Relaxed structures: Ga2AlTe3

One point defect at a time was put into Ga2AlTe3: Te vacancy (next to 3 Ga); O interstitial; Xe interstitial. The perfect cell has 36 atoms. Its lattice was held, and the atoms relaxed.

Ga2AlTe3 (C2/m), relaxed in rVV10:
{"group": "C2/m", "cell": {"a": 17.576, "b": 4.188, "c": 10.637, "beta": 104.07}, "sites": [["Al", "4i", 0.2442, 0.5, 0.2908], ["Ga", "4i", 0.0625, 0, 0.085], ["Ga", "4i", 0.1404, 0.5, 0.4149], ["Te", "4i", 0.0397, 0, 0.3301], ["Te", "4i", 0.1562, 0.5, 0.6772], ["Te", "4i", 0.1563, 0.5, 0.0472]]}

A neutral Te vacancy (next to 3 Ga) in Ga2AlTe3 (C2/m), 36-atom cell, relaxed in r2SCAN+D3(BJ):
35
Lattice="3.38 0 -10.0816 -8.8745 6.1414 -0.2967 8.8745 6.1414 0.2967" pbc="T T T"
Te 5.837 2.128 -9.539
Te 5.837 6.061 -9.539
Ga -4.659 6.166 -9.54
Te 5.918 10.236 -9.511
Ga 4.215 8.164 -9.243
Ga 4.059 4.094 -8.499
Al -2.06 8.204 -7.414
Al -2.178 4.094 -7.292
Al 6.814 6.126 -7.118
Te -5.79 6.211 -7.119
Te -0.449 10.236 -6.907
Te -0.522 2.084 -6.825
Te -0.522 6.105 -6.825
Te 3.085 8.119 -6.823
Ga 4.644 2.051 -5.93
Ga 4.644 6.138 -5.93
Ga 4.515 10.236 -5.839
Ga -1.107 10.236 -4.299
Ga -1.117 2.086 -4.196
Ga -1.117 6.102 -4.196
Te 3.916 2.082 -3.354
Te 3.916 6.107 -3.354
Te 0.317 8.186 -3.307
Te 3.889 10.236 -3.248
Te 0.297 4.094 -3.097
Al -3.338 6.14 -3.139
Te 9.192 6.144 -3.011
Al 5.571 4.094 -2.891
Al 5.536 8.19 -2.842
Ga -0.858 8.183 -0.904
Te -2.57 10.236 -0.656
Te -2.619 2.008 -0.598
Ga 8.017 6.147 -0.608
Te -2.619 6.181 -0.598
Ga -0.819 4.094 -0.548

A neutral Te vacancy (next to 3 Ga) in Ga2AlTe3 (C2/m), 36-atom cell, relaxed in rVV10:
35
Lattice="3.1414 0 -10.1625 -8.775 6.2822 -0.4757 8.775 6.2822 0.4757" pbc="T T T"
Ga -4.799 6.313 -9.777
Te 5.631 2.185 -9.601
Te 5.631 6.192 -9.601
Te 5.719 10.47 -9.569
Ga 3.976 8.346 -9.301
Ga 3.783 4.188 -8.457
Al -2.134 8.392 -7.64
Al -2.262 4.188 -7.499
Te -5.95 6.345 -7.285
Al 6.641 6.266 -7.164
Te -0.529 10.47 -7.072
Te -0.603 2.13 -7.002
Te -0.603 6.246 -7.002
Te 2.825 8.313 -6.809
Ga 4.473 2.013 -5.871
Ga 4.472 6.363 -5.871
Ga 4.311 10.47 -5.825
Ga -1.148 10.47 -4.384
Ga -1.154 2.136 -4.294
Ga -1.154 6.24 -4.294
Te 0.325 8.372 -3.402
Te 3.745 2.118 -3.245
Te 0.323 4.188 -3.242
Al -3.393 6.273 -3.193
Te 3.745 6.258 -3.245
Te 3.72 10.47 -3.162
Te 9.1 6.286 -2.926
Al 5.402 4.188 -2.775
Al 5.382 8.386 -2.717
Ga -0.879 8.363 -0.939
Te -2.626 10.47 -0.686
Te -2.673 2.06 -0.629
Ga -0.773 4.188 -0.582
Te -2.673 6.316 -0.629
Ga 7.896 6.296 -0.463

A neutral O interstitial in Ga2AlTe3 (C2/m), 36-atom cell, relaxed in r2SCAN+D3(BJ):
37
Lattice="3.38 0 -10.0816 -8.8745 6.1414 -0.2967 8.8745 6.1414 0.2967" pbc="T T T"
Te 5.881 2.054 -9.425
Ga -4.695 6.136 -9.438
Te 5.881 6.135 -9.425
Te 5.905 10.236 -9.447
Ga 4.152 4.094 -9.135
Ga 4.18 8.195 -9.141
Al -2.201 4.094 -7.217
Al -2.189 8.219 -7.198
Te -5.819 6.157 -7.031
Te -0.45 10.236 -7.029
Al 6.685 6.111 -6.901
Te -0.569 2.04 -6.828
Te -0.569 6.149 -6.828
Te 3.026 4.094 -6.721
Te 3.056 8.174 -6.734
Ga 4.489 10.236 -5.79
Ga 4.511 2.084 -5.732
Ga 4.511 6.105 -5.732
Ga -0.703 10.236 -4.404
Ga -1.195 2.018 -4.236
Ga -1.195 6.171 -4.236
O 6.388 4.094 -4.019
Te 0.227 4.094 -3.274
Te 3.752 1.995 -3.162
Te 3.752 6.194 -3.162
Te 0.372 8.137 -3.249
Te 3.92 10.236 -3.181
Al -3.378 6.186 -3.082
Te 9.246 6.193 -2.952
Al 5.497 8.144 -2.785
Al 5.286 4.094 -2.741
Ga -0.843 8.2 -0.857
Ga -0.872 4.094 -0.846
Te -2.574 2.026 -0.568
Ga 8.032 6.13 -0.56
Te -2.574 6.162 -0.568
Te -2.564 10.236 -0.617

A neutral O interstitial in Ga2AlTe3 (C2/m), 36-atom cell, relaxed in rVV10:
37
Lattice="3.1414 0 -10.1625 -8.775 6.2822 -0.4757 8.775 6.2822 0.4757" pbc="T T T"
Ga -4.823 6.277 -9.664
Te 5.694 2.103 -9.47
Te 5.694 6.273 -9.47
Te 5.721 10.47 -9.499
Ga 3.917 4.188 -9.177
Ga 3.952 8.382 -9.188
Al -2.281 4.188 -7.411
Al -2.265 8.41 -7.386
Te -5.964 6.304 -7.195
Te -0.506 10.47 -7.21
Te -0.64 2.087 -6.992
Te -0.64 6.289 -6.992
Al 6.51 6.248 -6.91
Te 2.772 4.188 -6.701
Te 2.811 8.354 -6.72
Ga 4.283 10.47 -5.78
Ga 4.312 2.141 -5.705
Ga 4.312 6.236 -5.705
Ga -0.734 10.47 -4.53
Ga -1.231 2.065 -4.327
Ga -1.231 6.312 -4.327
O 6.216 4.188 -3.98
Te 0.24 4.188 -3.362
Te 0.376 8.335 -3.351
Te 3.584 2.044 -3.062
Al -3.438 6.327 -3.142
Te 3.584 6.333 -3.062
Te 3.756 10.47 -3.096
Te 9.151 6.324 -2.875
Al 5.137 4.188 -2.656
Al 5.337 8.332 -2.666
Ga -0.879 4.188 -0.873
Ga -0.846 8.389 -0.887
Te -2.613 10.47 -0.671
Te -2.626 2.071 -0.592
Te -2.626 6.305 -0.592
Ga 7.929 6.27 -0.412

A neutral Xe interstitial in Ga2AlTe3 (C2/m), 36-atom cell, relaxed in r2SCAN+D3(BJ):
37
Lattice="3.38 0 -10.0816 -8.8745 6.1414 -0.2967 8.8745 6.1414 0.2967" pbc="T T T"
Ga -4.656 6.115 -9.462
Te 5.906 6.079 -9.461
Te 5.961 1.988 -9.362
Te 5.908 10.191 -9.444
Ga 4.181 4.024 -9.152
Ga 4.212 8.144 -9.102
Al -2.091 4.139 -7.236
Al -1.958 8.028 -7.173
Te -0.27 5.998 -7.081
Te -5.82 6.064 -7.067
Al 6.772 6.024 -6.97
Te -0.551 2.002 -6.865
Te -0.401 10.177 -6.834
Te 3.088 4 -6.719
Te 3.149 8.131 -6.675
Ga 4.63 1.927 -5.963
Ga 4.601 6.045 -5.83
Ga 4.585 10.226 -5.769
Ga -1.315 7.233 -4.642
Ga -1.403 1.988 -4.374
Ga -0.874 10.303 -4.186
Te -4.473 7.893 -3.622
Te -0.953 4.617 -3.486
Te 4.036 5.991 -3.244
Te 3.778 10.173 -3.195
Te 9.199 6.383 -2.985
Te 0.624 8.376 -3.043
Al -3.212 5.753 -2.911
Al 5.777 4.004 -2.846
Al 5.415 8.145 -2.772
Xe 1.851 3.513 -2.324
Ga -0.793 8.216 -0.814
Ga -1.066 4.201 -0.725
Te -2.657 2.02 -0.552
Ga 8.064 6.214 -0.572
Te -2.498 10.27 -0.584
Te -2.678 6.308 -0.421

A neutral Xe interstitial in Ga2AlTe3 (C2/m), 36-atom cell, relaxed in rVV10:
37
Lattice="3.1414 0 -10.1625 -8.775 6.2822 -0.4757 8.775 6.2822 0.4757" pbc="T T T"
Ga -4.778 6.246 -9.69
Te 5.688 6.213 -9.51
Te 5.698 10.397 -9.512
Te 5.776 2.035 -9.418
Ga 3.92 4.115 -9.158
Ga 3.942 8.318 -9.133
Al -2.182 4.193 -7.456
Al -1.995 8.194 -7.408
Te -0.342 6.069 -7.244
Te -5.961 6.202 -7.237
Te -0.632 2.023 -7.035
Al 6.572 6.152 -6.987
Te -0.464 10.418 -7.015
Te 2.832 4.066 -6.655
Te 2.867 8.303 -6.642
Ga 4.464 1.959 -5.977
Ga 4.377 6.177 -5.806
Ga 4.379 10.442 -5.767
Ga -1.391 7.531 -4.804
Ga -1.434 2.087 -4.456
Ga -0.876 10.575 -4.28
Te -4.401 8.051 -3.744
Te -0.901 4.812 -3.617
Te 3.847 6.135 -3.146
Te 0.609 8.571 -3.081
Te 3.628 10.421 -3.106
Al -3.22 5.839 -2.976
Te 9.127 6.546 -2.909
Al 5.649 4.132 -2.736
Al 5.249 8.326 -2.653
Xe 1.768 3.483 -2.282
Ga -0.839 8.409 -0.818
Ga -1.099 4.326 -0.741
Te -2.706 2.069 -0.583
Te -2.556 10.53 -0.611
Te -2.774 6.46 -0.462
Ga 7.974 6.369 -0.425
